Relaxed structures from a DFT study of SiHMe3 adsorbed on W(110), with half a layer of O in threefold hollows (2×1)

They can include metastable forms and reference structures, such as a clean host or a free molecule. Learned potentials proposed many of the starting structures, and made any amorphous part.

A slab (C3H10O8SiW64), relaxed in r2SCAN+rVV10 with the first 32 atoms held:
86
Lattice="10.9511 0 0 -3.6504 10.3248 0 0 0 29" pbc="T T F"
W 0.913 1.291 5
W 3.65 1.291 5
W 6.388 1.291 5
W 9.126 1.291 5
W 0 3.872 5
W 2.738 3.872 5
W 5.476 3.872 5
W 8.213 3.872 5
W -0.913 6.453 5
W 1.825 6.453 5
W 4.563 6.453 5
W 7.301 6.453 5
W -1.825 9.034 5
W 0.913 9.034 5
W 3.65 9.034 5
W 6.388 9.034 5
W 0 0 7.235
W 2.738 0 7.235
W 5.476 0 7.235
W 8.213 0 7.235
W -0.913 2.581 7.235
W 1.825 2.581 7.235
W 4.563 2.581 7.235
W 7.301 2.581 7.235
W -1.825 5.162 7.235
W 0.913 5.162 7.235
W 3.65 5.162 7.235
W 6.388 5.162 7.235
W -2.738 7.744 7.235
W 0 7.744 7.235
W 2.738 7.744 7.235
W 5.476 7.744 7.235
W 0.9 1.301 9.501
W 3.631 1.304 9.46
W 6.378 1.299 9.495
W 9.108 1.301 9.46
W -0.019 3.89 9.508
W 2.718 3.883 9.459
W 5.466 3.879 9.496
W 8.2 3.884 9.468
W -0.917 6.466 9.5
W 1.808 6.465 9.458
W 4.557 6.462 9.496
W 7.293 6.46 9.468
W -1.833 9.047 9.496
W 3.641 9.043 9.499
W 6.369 9.046 9.457
W 0.897 9.054 9.455
W 8.116 7.839 11.644
W 5.376 0.084 11.66
W 10.851 0.081 11.668
W 7.308 2.546 11.705
W 1.834 2.555 11.716
W 4.455 2.66 11.661
W 9.935 2.66 11.667
W 0.922 5.138 11.711
W 6.375 5.134 11.697
W 3.538 5.249 11.659
W 9.004 5.212 11.749
W 0.013 7.714 11.704
W 5.491 7.717 11.714
W 2.644 7.826 11.66
W -0.9 10.302 11.715
W 4.58 10.295 11.716
O 1.329 0.903 12.863
O 6.81 0.899 12.859
O 0.428 3.482 12.866
O 5.904 3.479 12.851
O -0.418 6.105 12.889
O 4.991 6.06 12.863
O 4.072 8.645 12.861
O -1.393 8.65 12.853
H 8.225 5.059 13.524
H 7.26 7.375 15.037
H -1.932 7.575 15.02
Si 8.39 5.179 15.085
H -0.097 5.036 15.193
H -0.822 3.431 15.315
H 6 4.579 15.34
H 7.014 3.136 15.373
C 8.201 6.99 15.44
C -0.931 4.475 15.612
C 6.95 4.176 15.696
H 8.185 7.148 16.523
H -0.872 4.526 16.704
H 6.945 4.195 16.79

A slab (C3H10O8SiW64), relaxed in r2SCAN+rVV10 with the first 32 atoms held:
86
Lattice="10.9511 0 0 -3.6504 10.3248 0 0 0 29" pbc="T T F"
W 0.913 1.291 5
W 3.65 1.291 5
W 6.388 1.291 5
W 9.126 1.291 5
W 0 3.872 5
W 2.738 3.872 5
W 5.476 3.872 5
W 8.213 3.872 5
W -0.913 6.453 5
W 1.825 6.453 5
W 4.563 6.453 5
W 7.301 6.453 5
W -1.825 9.034 5
W 0.913 9.034 5
W 3.65 9.034 5
W 6.388 9.034 5
W 0 0 7.235
W 2.738 0 7.235
W 5.476 0 7.235
W 8.213 0 7.235
W -0.913 2.581 7.235
W 1.825 2.581 7.235
W 4.563 2.581 7.235
W 7.301 2.581 7.235
W -1.825 5.162 7.235
W 0.913 5.162 7.235
W 3.65 5.162 7.235
W 6.388 5.162 7.235
W -2.738 7.744 7.235
W 0 7.744 7.235
W 2.738 7.744 7.235
W 5.476 7.744 7.235
W 0.9 1.301 9.5
W 3.631 1.304 9.46
W 6.378 1.299 9.495
W 9.108 1.301 9.46
W -0.019 3.891 9.508
W 2.718 3.883 9.459
W 5.466 3.879 9.496
W 8.2 3.884 9.468
W -0.917 6.466 9.501
W 1.808 6.465 9.458
W 4.557 6.462 9.496
W 7.293 6.461 9.468
W -1.833 9.047 9.495
W 3.641 9.043 9.499
W 6.369 9.046 9.457
W 0.897 9.053 9.455
W 8.116 7.84 11.643
W 5.376 0.084 11.66
W 10.851 0.082 11.668
W 7.308 2.546 11.705
W 1.834 2.555 11.715
W 4.455 2.659 11.66
W 9.935 2.661 11.667
W 0.922 5.138 11.711
W 6.375 5.135 11.697
W 3.538 5.249 11.659
W 9.004 5.213 11.749
W 0.013 7.714 11.704
W 5.491 7.718 11.714
W 2.644 7.825 11.66
W -0.9 10.302 11.714
W 4.58 10.296 11.716
O 1.329 0.904 12.863
O 6.81 0.899 12.858
O 0.429 3.482 12.866
O 5.904 3.478 12.85
O -0.418 6.101 12.891
O 4.991 6.06 12.863
O 4.072 8.646 12.861
O -1.393 8.65 12.853
H 8.197 5.095 13.516
H -1.784 7.54 15.037
Si 8.377 5.191 15.079
H 7.4 7.462 15.064
H -0.123 4.871 15.172
H -0.963 3.323 15.302
H 5.953 4.741 15.313
H 6.875 3.24 15.377
C 8.313 7.006 15.455
C -0.994 4.373 15.596
C 6.872 4.286 15.686
H 8.315 7.149 16.541
H -0.926 4.422 16.688
H 6.855 4.321 16.78

A slab (C3H10O8SiW64), relaxed in r2SCAN+rVV10 with the first 32 atoms held:
86
Lattice="10.9511 0 0 -3.6504 10.3248 0 0 0 29" pbc="T T F"
W 0.913 1.291 5
W 3.65 1.291 5
W 6.388 1.291 5
W 9.126 1.291 5
W 0 3.872 5
W 2.738 3.872 5
W 5.476 3.872 5
W 8.213 3.872 5
W -0.913 6.453 5
W 1.825 6.453 5
W 4.563 6.453 5
W 7.301 6.453 5
W -1.825 9.034 5
W 0.913 9.034 5
W 3.65 9.034 5
W 6.388 9.034 5
W 0 0 7.235
W 2.738 0 7.235
W 5.476 0 7.235
W 8.213 0 7.235
W -0.913 2.581 7.235
W 1.825 2.581 7.235
W 4.563 2.581 7.235
W 7.301 2.581 7.235
W -1.825 5.162 7.235
W 0.913 5.162 7.235
W 3.65 5.162 7.235
W 6.388 5.162 7.235
W -2.738 7.744 7.235
W 0 7.744 7.235
W 2.738 7.744 7.235
W 5.476 7.744 7.235
W 0.903 1.299 9.495
W 3.633 1.301 9.46
W 6.376 1.301 9.5
W 9.107 1.304 9.46
W -0.009 3.879 9.496
W 2.725 3.884 9.468
W 5.456 3.891 9.508
W 8.194 3.883 9.459
W -0.918 6.462 9.495
W 1.817 6.461 9.468
W 4.559 6.466 9.501
W 7.283 6.465 9.458
W -1.835 9.043 9.499
W 0.893 9.046 9.457
W 3.643 9.047 9.495
W 6.372 9.053 9.456
W 2.641 7.841 11.642
W 5.376 0.082 11.668
W 10.852 0.084 11.66
W 1.833 2.547 11.705
W 7.31 2.555 11.715
W 4.46 2.661 11.668
W 9.931 2.659 11.66
W 0.9 5.135 11.698
W 6.398 5.138 11.711
W 3.529 5.214 11.75
W 9.014 5.249 11.659
W 0.016 7.718 11.714
W 5.489 7.713 11.705
W 8.12 7.825 11.66
W -0.896 10.296 11.716
W 4.576 10.302 11.714
O 1.335 0.899 12.858
O 6.805 0.903 12.863
O 0.428 3.478 12.851
O 5.906 3.482 12.865
O -0.485 6.061 12.863
O 5.059 6.099 12.893
O -1.403 8.646 12.861
O 4.084 8.651 12.852
H 2.7 5.126 13.507
H 5.303 4.681 15.146
Si 2.889 5.211 15.072
H 3.878 7.482 15.054
H 2.112 7.559 15.068
H 4.335 3.211 15.282
H 0.435 4.954 15.287
H 1.239 3.387 15.391
C 2.979 7.021 15.461
C 4.396 4.26 15.578
C 1.313 4.437 15.679
H 2.984 7.151 16.548
H 4.478 4.299 16.669
H 1.289 4.497 16.771

A slab (C3H10O8SiW64), relaxed in r2SCAN+rVV10 with the first 32 atoms held:
86
Lattice="10.9511 0 0 -3.6504 10.3248 0 0 0 29" pbc="T T F"
W 0.913 1.291 5
W 3.65 1.291 5
W 6.388 1.291 5
W 9.126 1.291 5
W 0 3.872 5
W 2.738 3.872 5
W 5.476 3.872 5
W 8.213 3.872 5
W -0.913 6.453 5
W 1.825 6.453 5
W 4.563 6.453 5
W 7.301 6.453 5
W -1.825 9.034 5
W 0.913 9.034 5
W 3.65 9.034 5
W 6.388 9.034 5
W 0 0 7.235
W 2.738 0 7.235
W 5.476 0 7.235
W 8.213 0 7.235
W -0.913 2.581 7.235
W 1.825 2.581 7.235
W 4.563 2.581 7.235
W 7.301 2.581 7.235
W -1.825 5.162 7.235
W 0.913 5.162 7.235
W 3.65 5.162 7.235
W 6.388 5.162 7.235
W -2.738 7.744 7.235
W 0 7.744 7.235
W 2.738 7.744 7.235
W 5.476 7.744 7.235
W 0.903 1.299 9.496
W 3.633 1.301 9.46
W 6.376 1.301 9.501
W 9.107 1.304 9.463
W -0.008 3.879 9.497
W 2.724 3.885 9.467
W 5.456 3.89 9.508
W 8.195 3.881 9.458
W -0.919 6.462 9.494
W 1.816 6.461 9.467
W 4.559 6.466 9.5
W 7.284 6.465 9.457
W -1.835 9.043 9.499
W 0.894 9.046 9.456
W 3.643 9.047 9.496
W 6.372 9.053 9.457
W 2.641 7.842 11.643
W 5.376 0.084 11.669
W 10.851 0.083 11.663
W 1.831 2.549 11.703
W 7.311 2.554 11.717
W 4.46 2.661 11.666
W 9.931 2.66 11.664
W 0.9 5.136 11.698
W 6.401 5.136 11.708
W 3.531 5.218 11.742
W 9.016 5.247 11.657
W 0.016 7.719 11.713
W 5.488 7.714 11.706
W 8.12 7.826 11.659
W -0.896 10.297 11.715
W 4.575 10.3 11.719
O 1.338 0.901 12.859
O 6.804 0.903 12.866
O 0.434 3.478 12.86
O 5.905 3.484 12.868
O -0.49 6.063 12.857
O 5.062 6.092 12.879
O -1.402 8.646 12.86
O 4.08 8.643 12.86
H 2.692 5.229 13.51
H 2.768 2.581 14.964
H 4.443 3.171 14.988
Si 2.837 5.053 15.074
H 0.411 4.577 15.203
H 3.738 7.35 15.233
C 3.442 3.327 15.393
H 5.019 6.158 15.446
H 0.718 6.309 15.355
C 1.085 5.319 15.632
C 3.979 6.383 15.679
H 3.482 3.157 16.474
H 1.045 5.235 16.723
H 3.872 6.472 16.764

A slab (C3H10O8SiW64), relaxed in rev-vdW-DF2 with the first 32 atoms held:
86
Lattice="10.9873 0 0 -3.6624 10.3589 0 0 0 29.0957" pbc="T T F"
W 0.916 1.295 5.017
W 3.662 1.295 5.017
W 6.409 1.295 5.017
W 9.156 1.295 5.017
W 0 3.885 5.017
W 2.747 3.885 5.017
W 5.494 3.885 5.017
W 8.24 3.885 5.017
W -0.916 6.474 5.017
W 1.831 6.474 5.017
W 4.578 6.474 5.017
W 7.325 6.474 5.017
W -1.831 9.064 5.017
W 0.916 9.064 5.017
W 3.662 9.064 5.017
W 6.409 9.064 5.017
W 0 0 7.259
W 2.747 0 7.259
W 5.494 0 7.259
W 8.24 0 7.259
W -0.916 2.59 7.259
W 1.831 2.59 7.259
W 4.578 2.59 7.259
W 7.325 2.59 7.259
W -1.831 5.179 7.259
W 0.916 5.179 7.259
W 3.662 5.179 7.259
W 6.409 5.179 7.259
W -2.747 7.77 7.259
W 0 7.77 7.259
W 2.747 7.77 7.259
W 5.494 7.77 7.259
W 0.905 1.304 9.525
W 3.643 1.306 9.488
W 6.395 1.305 9.53
W 9.135 1.31 9.49
W -0.011 3.892 9.524
W 2.733 3.899 9.496
W 5.475 3.902 9.535
W 8.22 3.896 9.488
W -0.923 6.483 9.525
W 1.823 6.483 9.496
W 4.572 6.487 9.529
W 7.306 6.489 9.487
W -1.842 9.073 9.528
W 0.897 9.077 9.486
W 3.653 9.077 9.526
W 6.393 9.086 9.483
W 5.388 0.087 11.706
W 10.882 0.092 11.699
W 1.832 2.561 11.738
W 7.328 2.567 11.749
W 4.47 2.672 11.701
W 9.958 2.676 11.699
W 0.894 5.153 11.727
W 6.412 5.158 11.741
W 9.037 5.272 11.699
W 0.01 7.747 11.746
W 5.503 7.747 11.734
W 2.645 7.864 11.684
W 8.141 7.861 11.695
W -0.905 10.334 11.748
W 4.584 10.339 11.748
W 3.531 5.233 11.785
O 1.341 0.907 12.904
O 6.829 0.909 12.909
O 0.431 3.498 12.898
O 5.922 3.497 12.911
O -0.487 6.085 12.906
O 5.079 6.137 12.922
O -1.405 8.678 12.905
O 4.095 8.68 12.9
H 2.892 4.968 13.624
H 1.507 7.129 15.112
H 3.229 7.61 15.085
Si 2.987 5.133 15.19
H 5.019 3.71 15.405
H 0.709 4.155 15.434
H 5.445 5.437 15.361
H 1.949 2.882 15.467
C 2.505 6.905 15.521
C 4.716 4.71 15.743
C 1.716 3.906 15.797
H 2.47 7.08 16.608
H 4.746 4.728 16.845
H 1.703 3.915 16.899

A slab (C3H10O8SiW64), relaxed in vdW-DF2 with the first 32 atoms held:
86
Lattice="11.2424 0 0 -3.7475 10.5994 0 0 0 29.7714" pbc="T T F"
W 0.937 1.325 5.133
W 3.747 1.325 5.133
W 6.558 1.325 5.133
W 9.369 1.325 5.133
W 0 3.975 5.133
W 2.811 3.975 5.133
W 5.622 3.975 5.133
W 8.431 3.975 5.133
W -0.937 6.625 5.133
W 1.873 6.625 5.133
W 4.684 6.625 5.133
W 7.495 6.625 5.133
W -1.874 9.274 5.133
W 0.937 9.274 5.133
W 3.747 9.274 5.133
W 6.558 9.274 5.133
W 0 0 7.428
W 2.811 0 7.428
W 5.622 0 7.428
W 8.431 0 7.428
W -0.937 2.65 7.428
W 1.873 2.65 7.428
W 4.684 2.65 7.428
W 7.495 2.65 7.428
W -1.874 5.299 7.428
W 0.937 5.299 7.428
W 3.747 5.299 7.428
W 6.558 5.299 7.428
W -2.811 7.95 7.428
W 0 7.95 7.428
W 2.811 7.95 7.428
W 5.622 7.95 7.428
W 3.728 1.335 9.709
W 9.347 1.341 9.713
W -0.009 3.983 9.749
W 2.796 3.991 9.719
W 8.411 3.986 9.71
W -0.944 6.634 9.75
W 1.865 6.634 9.716
W 7.476 6.639 9.708
W 0.918 9.287 9.708
W 6.541 9.298 9.704
W 0.929 1.335 9.751
W 6.546 1.335 9.756
W 5.606 3.992 9.759
W 4.679 6.636 9.757
W -1.882 9.284 9.752
W 3.741 9.288 9.752
W 5.504 0.087 11.979
W 11.124 0.093 11.973
W 1.892 2.609 12.015
W 7.516 2.617 12.029
W 4.563 2.731 11.971
W 10.179 2.736 11.975
W 0.931 5.261 12.002
W 6.581 5.268 12.017
W 9.238 5.392 11.973
W 0.03 7.918 12.023
W 5.652 7.922 12.011
W 2.698 8.043 11.961
W 8.322 8.044 11.967
W -0.908 10.565 12.026
W 4.709 10.57 12.028
W 3.597 5.353 12.058
O 1.375 0.916 13.183
O 6.989 0.917 13.189
O 0.445 3.569 13.18
O 6.058 3.566 13.19
O -0.493 6.215 13.184
O 5.21 6.277 13.193
O -1.434 8.868 13.183
O 4.189 8.868 13.181
H 3.134 5.052 14.052
H 3.169 7.676 15.518
Si 3.15 5.18 15.594
H 1.506 7.059 15.566
H 0.968 3.98 15.771
H 5.314 3.953 15.79
H 5.575 5.7 15.804
H 2.312 2.84 15.87
C 2.517 6.917 15.958
C 1.97 3.833 16.177
C 4.921 4.902 16.161
H 2.484 7.085 17.039
H 1.906 3.842 17.27
H 4.959 4.887 17.255
